Relaxed structures: Pnma YScO3(001) on P42/mnm CoF2(100)

1 cell of YScO3(001) on 3 of CoF2(100), with [100] along [01-1]; the film is strained by +0.6% and −2.6% in the plane and +0.9% along its normal. The learned potential PET-MAD placed the film on the substrate, for up to three pairs of terminations. DFT then relaxed up to 6 Å on each side of the interface, with the rest of the substrate held and the rest of the film rigid, and the same atoms of each slab alone.

The interface (24 Co, 48 F, 42 O, 14 Sc and 14 Y atoms), relaxed in r2SCAN+rVV10:
142
Lattice="3.1789 4.6316 0 -6.3578 4.6316 0 0 0 50.4" pbc="T T F"
F -0.003 1.695 6.669
F -3.181 6.327 6.669
F -0.003 6.327 6.669
Co -1.591 2.273 7.624
Co -4.77 6.904 7.624
Co -1.591 6.904 7.624
F -3.179 3.332 8.501
F 0 3.332 8.501
F -3.179 7.963 8.501
F -4.769 5.594 9.12
F -1.59 5.594 9.12
F 1.589 5.594 9.12
Co -0.001 0.003 10.001
Co -3.179 4.634 10.001
Co -0.001 4.634 10.001
F -4.77 3.704 10.9
F -1.591 3.704 10.9
F 1.588 3.704 10.9
F 0 1.393 11.436
F -3.179 6.025 11.436
F 0 6.025 11.436
Co -1.589 2.316 12.342
Co 1.589 2.316 12.342
Co -1.589 6.947 12.342
F -3.179 3.226 13.252
F 0 3.226 13.252
F -3.179 7.858 13.252
F -4.768 5.542 13.747
F -1.589 5.542 13.747
F 1.589 5.542 13.747
Co 0 0 14.658
Co -3.179 4.632 14.658
Co 0 4.632 14.658
F -4.768 3.721 15.568
F -1.589 3.721 15.568
F 1.589 3.721 15.568
F 0 1.405 16.063
F -3.179 6.037 16.063
F 0 6.037 16.063
Co -1.589 2.316 16.974
Co 1.589 2.316 16.974
Co -1.589 6.947 16.974
F -3.179 3.226 17.884
F 0 3.226 17.884
F -3.179 7.858 17.884
F -4.768 5.542 18.379
F -1.589 5.542 18.379
F 1.589 5.542 18.379
Co 0 0 19.289
Co -3.179 4.632 19.289
Co 0 4.632 19.289
F -4.758 3.719 20.219
F -1.594 3.708 20.202
F 1.586 3.731 20.202
F 0.017 1.418 20.674
F -3.156 6.025 20.728
F -0.041 6.029 20.729
Co -1.606 2.275 21.592
Co -4.747 6.955 21.606
Co -1.589 6.964 21.678
F -0.029 3.13 22.522
F -3.167 7.906 22.493
F -3.144 3.221 22.608
F -4.784 5.52 23.011
F 1.582 5.46 22.956
F -1.606 5.496 23.103
Co 0.007 4.488 23.932
Co 0.009 0.105 23.991
Co -3.229 4.676 23.954
F 1.716 3.521 24.63
F -1.718 7.998 24.811
F 0.241 6.201 25.022
O -0.852 3.811 25.588
O -3.408 5.594 25.633
O 0.104 1.059 25.793
Sc -1.588 2.11 26.462
Y -1.444 5.777 26.501
Sc -4.757 4.388 26.601
Y 1.358 2.873 26.651
O -3.379 2.957 27.259
O 1.051 4.964 27.59
O -2.997 7.862 27.593
O -0.576 2.634 28.191
O -4.638 5.595 28.227
O -1.794 5.244 28.603
Y -0.269 0.62 29.153
Sc -0.015 4.346 29.251
Sc -3.2 6.673 29.288
Y -2.985 3.446 29.385
O 1.744 3.441 29.97
O 0.549 6.057 30.304
O -1.78 7.741 30.339
O -3.379 5.444 30.943
O -1.059 3.743 30.956
O 0.16 1.123 31.287
Y -1.407 5.764 31.898
Sc -1.611 2.02 31.995
Sc -4.79 4.335 31.994
Y 1.365 2.906 32.091
O -3.378 2.92 32.701
O 1.019 4.927 33.035
O -3.021 7.857 33.047
O -0.572 2.611 33.688
O -4.61 5.541 33.676
O -1.789 5.235 34.021
Y -0.225 0.591 34.631
Sc -0.021 4.334 34.727
Sc -3.2 6.652 34.728
Y -2.998 3.448 34.823
O 1.749 3.438 35.434
O 0.529 6.058 35.768
O -1.791 7.761 35.78
O -1.059 3.743 36.421
O -3.379 5.444 36.408
O 0.16 1.123 36.753
Y -1.407 5.764 37.363
Sc -1.611 2.02 37.46
Sc -4.79 4.335 37.46
Y 1.365 2.906 37.556
O -3.378 2.92 38.166
O 1.019 4.927 38.5
O -3.021 7.857 38.512
O -0.548 2.594 39.133
O -4.653 5.567 39.116
O -1.797 5.222 39.468
Y -0.242 0.597 40.093
Sc -0.06 4.322 40.179
Sc -3.215 6.602 40.176
Y -2.998 3.435 40.331
O 1.755 3.441 40.859
O 0.638 6.019 41.158
O -1.833 7.736 41.201
O -1.107 3.672 41.827
O -3.445 5.308 41.777
O 0.181 1.151 42.656
Sc -1.768 1.892 42.933
Y 1.396 3.063 42.945
Sc -4.866 4.132 42.917
Y -1.512 5.708 42.904
O -3.354 2.965 43.493
O 0.508 4.885 43.722
O -2.966 7.363 43.689

The strained slab of Pnma YScO3(001) alone (42 O, 14 Sc and 14 Y atoms), relaxed in r2SCAN+rVV10:
70
Lattice="3.1789 4.6316 0 -6.3578 4.6316 0 0 0 32" pbc="T T F"
O -0.566 3.786 7.007
O -3.438 5.936 7.043
O 0.134 1.085 7.245
Sc -1.463 2.15 7.801
Y 1.458 2.959 7.805
Sc -4.719 4.541 7.819
Y -1.436 5.616 7.772
O -3.403 2.9 8.087
O 1.054 5.007 8.887
O -2.961 8 8.939
O -4.575 5.565 9.533
O -0.688 2.652 9.574
O -1.8 5.234 9.857
Y -0.234 0.605 10.399
Sc 0.011 4.352 10.545
Sc -3.19 6.703 10.547
Y -2.979 3.448 10.632
O 1.749 3.45 11.25
O 0.505 6.079 11.586
O -1.754 7.741 11.602
O -1.062 3.747 12.226
O -3.383 5.449 12.213
O 0.156 1.127 12.557
Y -1.411 5.768 13.168
Sc -1.614 2.024 13.265
Sc -4.793 4.34 13.264
Y 1.362 2.911 13.361
O -3.381 2.924 13.971
O 1.016 4.931 14.305
O -3.024 7.862 14.317
O -4.613 5.545 14.946
O -0.575 2.616 14.958
O -1.792 5.24 15.291
Y -0.228 0.596 15.901
Sc -0.024 4.338 15.997
Sc -3.204 6.656 15.998
Y -3.001 3.452 16.093
O 1.746 3.442 16.704
O 0.526 6.063 17.038
O -1.794 7.766 17.05
O -1.062 3.747 17.691
O -3.383 5.449 17.678
O 0.156 1.127 18.023
Y -1.411 5.768 18.633
Sc -1.614 2.024 18.73
Sc -4.793 4.34 18.73
Y 1.362 2.911 18.826
O -3.381 2.924 19.436
O 1.016 4.931 19.77
O -3.024 7.862 19.782
O -0.551 2.598 20.403
O -4.656 5.571 20.386
O -1.8 5.226 20.738
Y -0.246 0.601 21.363
Sc -0.063 4.326 21.449
Sc -3.218 6.607 21.446
Y -3.001 3.44 21.601
O 1.751 3.445 22.129
O 0.634 6.023 22.428
O -1.837 7.74 22.471
O -3.448 5.312 23.047
O -1.111 3.677 23.097
O 0.178 1.155 23.926
Sc -1.772 1.897 24.203
Y 1.393 3.067 24.215
Sc -4.87 4.136 24.187
Y -1.515 5.713 24.174
O -3.358 2.969 24.763
O 0.505 4.89 24.992
O -2.969 7.367 24.959
